Relaxed structures: Fm-3m NaCl(110) on Cc Ga2Se3(010)

2 cells of NaCl(110) on 1 of Ga2Se3(010), with [1-12] along [001]; the film is strained by −1.0% and −2.4% in the plane and +1.4% along its normal. The learned potential PET-MAD placed the film on the substrate, for up to three pairs of terminations. DFT then relaxed up to 6 Å on each side of the interface, with the rest of the substrate held and the rest of the film rigid, and the same atoms of each slab alone.

The interface (20 Cl, 16 Ga, 20 Na and 24 Se atoms), relaxed in r2SCAN+rVV10:
80
Lattice="6.6577 0 0 -2.1419 6.3271 0 0 0 56" pbc="T T F"
Se 2.2 5.337 7.155
Se 0.116 2.292 7.307
Ga 6.29 0.073 7.762
Se 3.291 2.235 9.14
Ga 5.602 2.98 9.243
Ga 1.281 6.078 9.223
Se -1.085 5.409 9.428
Ga 2.27 3.164 11.166
Se 2.345 5.493 11.239
Se 0.042 2.112 11.257
Se 3.365 2.11 13.1
Se -0.95 5.497 13.12
Ga 5.58 3.166 13.164
Se 2.21 5.426 14.982
Ga 2.296 2.971 15.129
Ga 4.553 6.135 15.057
Se -0.048 2.263 15.204
Ga 3.322 0.002 17.022
Se 3.45 2.333 17.066
Se -1.035 5.274 17.086
Se 2.294 5.274 18.933
Ga 6.651 0.002 18.997
Se 0.121 2.333 18.953
Se 3.281 2.263 20.815
Ga 5.624 2.971 20.89
Se -1.119 5.426 21.037
Ga 1.225 6.135 20.962
Se 0.036 2.11 22.919
Ga 2.251 3.166 22.855
Se 2.379 5.497 22.899
Se -0.965 5.502 24.736
Se 3.374 2.104 24.765
Ga -1.064 3.176 24.832
Se 2.277 5.394 26.633
Ga -2.018 6.122 26.732
Ga 2.261 2.955 26.762
Se -0.061 2.258 26.877
Ga 1.097 6.208 28.547
Se 3.427 2.237 28.687
Se -1.084 5.354 28.77
Cl 1.911 5.664 30.692
Na 1.64 1.057 30.945
Na 4.11 4.047 30.953
Cl -0.43 2.546 31.071
Na 5.125 0.993 32.899
Cl 2.897 2.536 32.919
Na 0.676 4.095 32.898
Cl -1.5 5.703 32.92
Na 1.767 0.957 34.901
Cl -0.427 2.538 34.948
Na 4.035 4.115 34.9
Cl 1.831 5.702 34.858
Na 5.101 0.955 36.896
Cl 2.902 2.537 36.896
Na 0.702 4.119 36.896
Cl -1.498 5.7 36.896
Na 1.773 0.955 38.885
Cl -0.427 2.537 38.885
Na 4.03 4.119 38.885
Cl 1.831 5.7 38.885
Na 5.101 0.955 40.874
Cl 2.902 2.537 40.874
Na 0.702 4.119 40.874
Cl -1.498 5.7 40.874
Na 1.773 0.955 42.863
Cl -0.427 2.537 42.863
Na 4.03 4.119 42.863
Cl 1.831 5.7 42.863
Na 5.103 0.954 44.817
Na 0.703 4.118 44.817
Cl 2.905 2.537 44.869
Cl -1.495 5.701 44.869
Cl -0.422 2.536 46.806
Cl 1.836 5.7 46.806
Na 1.78 0.958 46.918
Na 4.038 4.121 46.918
Na 5.105 0.953 48.653
Na 0.705 4.116 48.653
Cl 2.91 2.538 48.864
Cl -1.489 5.701 48.864

The strained slab of Fm-3m NaCl(110) alone (20 Cl and 20 Na atoms), relaxed in r2SCAN+rVV10:
40
Lattice="6.6577 0 0 -2.1419 6.3271 0 0 0 32" pbc="T T F"
Cl -0.42 2.532 7.015
Cl 1.837 5.695 7.017
Na 1.777 0.952 7.223
Na 4.033 4.113 7.223
Na 5.106 0.953 8.962
Na 0.708 4.116 8.963
Cl 2.907 2.533 9.073
Cl -1.493 5.697 9.072
Cl -0.423 2.534 11.012
Cl 1.834 5.697 11.013
Na 1.775 0.951 11.058
Na 4.034 4.115 11.062
Na 5.102 0.951 13.017
Cl 2.902 2.533 13.017
Na 0.702 4.115 13.017
Cl -1.498 5.697 13.017
Na 1.773 0.951 15.006
Cl -0.427 2.533 15.006
Na 4.031 4.115 15.006
Cl 1.831 5.697 15.006
Na 5.102 0.951 16.995
Cl 2.902 2.533 16.995
Na 0.702 4.115 16.995
Cl -1.498 5.697 16.995
Na 1.773 0.951 18.984
Cl -0.427 2.533 18.984
Na 4.031 4.115 18.984
Cl 1.831 5.697 18.984
Na 5.104 0.951 20.938
Na 0.704 4.114 20.938
Cl 2.905 2.533 20.99
Cl -1.495 5.697 20.99
Cl -0.422 2.533 22.927
Cl 1.836 5.696 22.927
Na 1.78 0.954 23.038
Na 4.038 4.117 23.038
Na 5.105 0.949 24.774
Na 0.705 4.112 24.774
Cl 2.911 2.534 24.985
Cl -1.489 5.697 24.985
